Relaxed structures: P63/mmc WSe2(0001) on P-4m2 AlInP2(001) [zincblende (100)]

10 cells of WSe2(0001) on 6 of AlInP2(001), with [1-100] along [110]; the film is strained by +2.9% and −1.0% in the plane and −0.1% along its normal. The learned potential PET-MAD placed the film on the substrate, for up to three pairs of terminations. DFT then relaxed up to 6 Å on each side of the interface, with the rest of the substrate held and the rest of the film rigid, and the same atoms of each slab alone.

The interface (24 Al, 24 In, 48 P, 80 Se and 40 W atoms), relaxed in r2SCAN+rVV10:
216
Lattice="3.9996 3.9996 0 -11.9988 11.9988 0 0 0 60.48" pbc="T T F"
In -0.004 0.007 6.997
In -4.003 4.006 6.997
In -8.003 8.006 6.997
P -0.002 2.36 7.299
P -0.002 5.654 7.299
P -4.002 6.36 7.299
P -4.001 9.653 7.299
P -8.001 10.359 7.299
P -8.001 13.653 7.299
Al 1.999 2.001 8.66
Al -2.001 6 8.66
Al 1.997 5.999 8.658
Al -6.001 10 8.66
Al -2.003 9.999 8.658
Al -6.002 13.998 8.658
P -2.015 4.001 9.978
P 2.019 3.999 9.979
P -6.015 8 9.978
P -1.981 7.998 9.979
P -10.015 12 9.978
P -5.98 11.998 9.979
In 0 0 11.523
In -4 4 11.523
In 0 4 11.523
In -7.999 7.999 11.523
In -4 7.999 11.523
In -7.999 11.999 11.523
P 0 2 13.072
P -4 5.999 13.072
P 0 5.999 13.072
P -7.999 9.999 13.072
P -4 9.999 13.072
P -7.999 13.999 13.072
Al -2 2 14.367
Al 2 2 14.367
Al -5.999 5.999 14.367
Al -2 5.999 14.367
Al -9.999 9.999 14.367
Al -5.999 9.999 14.367
P -2 4 15.661
P 2 4 15.661
P -5.999 7.999 15.661
P -2 7.999 15.661
P -9.999 11.999 15.661
P -5.999 11.999 15.661
In 0 0 17.211
In -4 4 17.211
In 0 4 17.211
In -7.999 7.999 17.211
In -4 7.999 17.211
In -7.999 11.999 17.211
P 0 2 18.76
P -4 5.999 18.76
P 0 5.999 18.76
P -7.999 9.999 18.76
P -4 9.999 18.76
P -7.999 13.999 18.76
Al -2 2 20.055
Al 2 2 20.055
Al -5.999 5.999 20.055
Al -2 5.999 20.055
Al -9.999 9.999 20.055
Al -5.999 9.999 20.055
P -2 4 21.349
P 2 4 21.349
P -5.999 7.999 21.349
P -2 7.999 21.349
P -9.999 11.999 21.349
P -5.999 11.999 21.349
In 0 0.001 22.91
In -4 4 22.908
In 0.002 4.007 22.886
In -7.998 8.002 22.907
In -3.999 7.999 22.889
In -8.001 11.998 22.885
P 0.003 2.022 24.436
P -3.996 6.014 24.442
P 0.002 5.987 24.445
P -7.999 10.018 24.443
P -3.997 9.988 24.439
P -7.999 13.979 24.439
Al -1.992 2.006 25.748
Al 1.999 2.001 25.747
Al -5.997 6.003 25.748
Al -5.995 10.006 25.748
Al -6.001 13.999 25.749
Al -1.999 6 25.755
P -2.331 4.001 27.117
P 2.361 4.009 27.083
P -6.342 8.01 27.085
P -1.658 7.998 27.096
P -10.354 11.991 27.095
P -5.657 12.004 27.112
In -8.009 12.007 27.547
In 0.021 4.002 27.563
In -4.002 8.009 27.57
Se -0.052 0.087 30.516
Se -2.458 2.484 30.528
Se 0.733 3.287 30.549
Se -4.841 4.893 30.537
Se -1.648 5.696 30.534
Se -7.258 7.284 30.53
Se -9.644 9.69 30.53
Se -6.448 10.482 30.531
Se -8.834 12.896 30.546
Se -4.05 8.089 30.58
W 1.284 1.419 32.185
W -1.123 3.836 32.191
W 2.1 4.633 32.186
W -3.498 6.217 32.205
W -0.308 7.034 32.195
W -5.929 8.632 32.196
W -2.691 9.446 32.202
W -8.3 11.028 32.191
W -5.108 11.829 32.19
W -7.497 14.247 32.191
Se -0.052 0.092 33.849
Se -2.451 2.483 33.846
Se 0.746 3.284 33.832
Se -4.053 8.091 33.841
Se -9.647 9.691 33.844
Se -6.452 10.491 33.849
Se -8.848 12.892 33.836
Se -4.845 4.887 33.86
Se -1.644 5.686 33.855
Se -7.257 7.291 33.856
Se -0.638 1.898 37.17
Se 2.561 2.698 37.17
Se -3.038 4.297 37.17
Se 0.162 5.097 37.17
Se -5.438 6.697 37.17
Se -2.238 7.497 37.17
Se -7.838 9.097 37.17
Se -4.638 9.897 37.17
Se -10.237 11.497 37.17
Se -7.038 12.297 37.17
W 1.22 1.355 38.827
W -1.18 3.755 38.827
W 2.019 4.555 38.827
W -3.58 6.155 38.827
W -0.38 6.955 38.827
W -5.98 8.554 38.827
W -2.78 9.354 38.827
W -8.38 10.954 38.827
W -5.18 11.754 38.827
W -7.58 14.154 38.827
Se -0.639 1.898 40.484
Se 2.561 2.698 40.484
Se -3.039 4.298 40.484
Se 0.161 5.098 40.484
Se -5.439 6.698 40.484
Se -2.239 7.497 40.484
Se -7.839 9.097 40.484
Se -4.639 9.897 40.484
Se -10.238 11.497 40.484
Se -7.039 12.297 40.484
Se 1.223 1.355 43.706
Se -1.177 3.755 43.706
Se 2.023 4.555 43.706
Se -3.576 6.154 43.706
Se -0.377 6.954 43.706
Se -5.976 8.554 43.706
Se -2.776 9.354 43.706
Se -8.376 10.954 43.706
Se -5.176 11.754 43.706
Se -7.576 14.154 43.706
W -0.634 1.898 45.36
W 2.566 2.698 45.36
W -3.034 4.298 45.36
W 0.166 5.098 45.36
W -5.434 6.698 45.36
W -2.234 7.498 45.36
W -7.833 9.097 45.36
W -4.634 9.897 45.36
W -10.233 11.497 45.36
W -7.034 12.297 45.36
Se 1.225 1.355 47.016
Se -1.175 3.755 47.016
Se 2.025 4.554 47.016
Se -3.575 6.154 47.016
Se -0.375 6.954 47.016
Se -5.975 8.554 47.016
Se -2.775 9.354 47.016
Se -8.374 10.954 47.016
Se -5.175 11.754 47.016
Se -7.574 14.153 47.016
Se -0.627 1.914 50.34
Se 2.573 2.714 50.34
Se -3.027 4.314 50.34
Se 0.173 5.113 50.34
Se -5.426 6.713 50.34
Se -2.227 7.513 50.34
Se -7.826 9.113 50.34
Se -4.626 9.913 50.34
Se -10.226 11.513 50.34
Se -7.026 12.313 50.34
W 1.229 1.37 51.991
W -1.171 3.77 51.991
W 2.029 4.57 51.991
W -3.57 6.17 51.991
W -0.371 6.97 51.991
W -5.97 8.57 51.991
W -2.77 9.37 51.991
W -8.37 10.97 51.991
W -5.17 11.769 51.991
W -7.57 14.169 51.991
Se -0.626 1.913 53.645
Se 2.573 2.713 53.645
Se -3.026 4.313 53.645
Se 0.173 5.113 53.645
Se -5.426 6.713 53.645
Se -2.226 7.513 53.645
Se -7.826 9.112 53.645
Se -4.626 9.912 53.645
Se -10.226 11.512 53.645
Se -7.026 12.312 53.645

The strained slab of P63/mmc WSe2(0001) alone (80 Se and 40 W atoms), relaxed in r2SCAN+rVV10:
120
Lattice="3.9996 3.9996 0 -11.9988 11.9988 0 0 0 36" pbc="T T F"
Se -0.039 0.107 6.466
Se -2.439 2.506 6.466
Se 0.761 3.306 6.466
Se -4.839 4.906 6.466
Se -1.639 5.706 6.466
Se -7.239 7.306 6.466
Se -4.039 8.106 6.466
Se -9.638 9.706 6.466
Se -6.439 10.506 6.466
Se -8.838 12.905 6.466
W 1.305 1.45 8.119
W -1.095 3.85 8.119
W 2.105 4.65 8.119
W -3.495 6.25 8.119
W -0.295 7.05 8.119
W -5.894 8.649 8.119
W -2.695 9.449 8.119
W -8.294 11.049 8.119
W -5.095 11.849 8.119
W -7.494 14.249 8.119
Se -0.038 0.107 9.771
Se -2.438 2.507 9.771
Se 0.761 3.306 9.771
Se -4.838 4.906 9.771
Se -1.638 5.706 9.771
Se -7.238 7.306 9.771
Se -4.038 8.106 9.771
Se -9.638 9.706 9.771
Se -6.438 10.506 9.771
Se -8.838 12.906 9.771
Se -0.573 1.954 13.018
Se 2.626 2.754 13.018
Se -2.973 4.354 13.018
Se 0.227 5.154 13.018
Se -5.373 6.754 13.018
Se -2.173 7.553 13.018
Se -7.772 9.153 13.018
Se -4.573 9.953 13.018
Se -10.172 11.553 13.018
Se -6.973 12.353 13.018
W 1.285 1.411 14.675
W -1.115 3.811 14.675
W 2.085 4.611 14.675
W -3.515 6.211 14.675
W -0.315 7.011 14.675
W -5.915 8.611 14.675
W -2.715 9.411 14.675
W -8.315 11.011 14.675
W -5.115 11.81 14.675
W -7.515 14.21 14.675
Se -0.574 1.954 16.332
Se 2.626 2.754 16.332
Se -2.974 4.354 16.332
Se 0.226 5.154 16.332
Se -5.374 6.754 16.332
Se -2.174 7.554 16.332
Se -7.773 9.154 16.332
Se -4.574 9.954 16.332
Se -10.173 11.553 16.332
Se -6.973 12.353 16.332
Se 1.288 1.411 19.554
Se -1.111 3.811 19.554
Se 2.088 4.611 19.554
Se -3.511 6.211 19.554
Se -0.312 7.011 19.554
Se -5.911 8.611 19.554
Se -2.711 9.411 19.554
Se -8.311 11.01 19.554
Se -5.111 11.81 19.554
Se -7.511 14.21 19.554
W -0.569 1.954 21.209
W 2.631 2.754 21.209
W -2.969 4.354 21.209
W 0.231 5.154 21.209
W -5.369 6.754 21.209
W -2.169 7.554 21.209
W -7.768 9.154 21.209
W -4.569 9.954 21.209
W -10.168 11.554 21.209
W -6.968 12.354 21.209
Se 1.29 1.411 22.864
Se -1.11 3.811 22.864
Se 2.09 4.611 22.864
Se -3.51 6.211 22.864
Se -0.31 7.011 22.864
Se -5.91 8.61 22.864
Se -2.71 9.41 22.864
Se -8.309 11.01 22.864
Se -5.11 11.81 22.864
Se -7.509 14.21 22.864
Se -0.562 1.97 26.188
Se 2.638 2.77 26.188
Se -2.962 4.37 26.188
Se 0.238 5.17 26.188
Se -5.361 6.77 26.188
Se -2.162 7.57 26.188
Se -7.761 9.169 26.188
Se -4.561 9.969 26.188
Se -10.161 11.569 26.188
Se -6.961 12.369 26.188
W 1.294 1.427 27.839
W -1.105 3.827 27.839
W 2.094 4.626 27.839
W -3.505 6.226 27.839
W -0.305 7.026 27.839
W -5.905 8.626 27.839
W -2.705 9.426 27.839
W -8.305 11.026 27.839
W -5.105 11.826 27.839
W -7.505 14.226 27.839
Se -0.561 1.97 29.493
Se 2.638 2.769 29.493
Se -2.961 4.369 29.493
Se 0.239 5.169 29.493
Se -5.361 6.769 29.493
Se -2.161 7.569 29.493
Se -7.761 9.169 29.493
Se -4.561 9.969 29.493
Se -10.161 11.569 29.493
Se -6.961 12.368 29.493
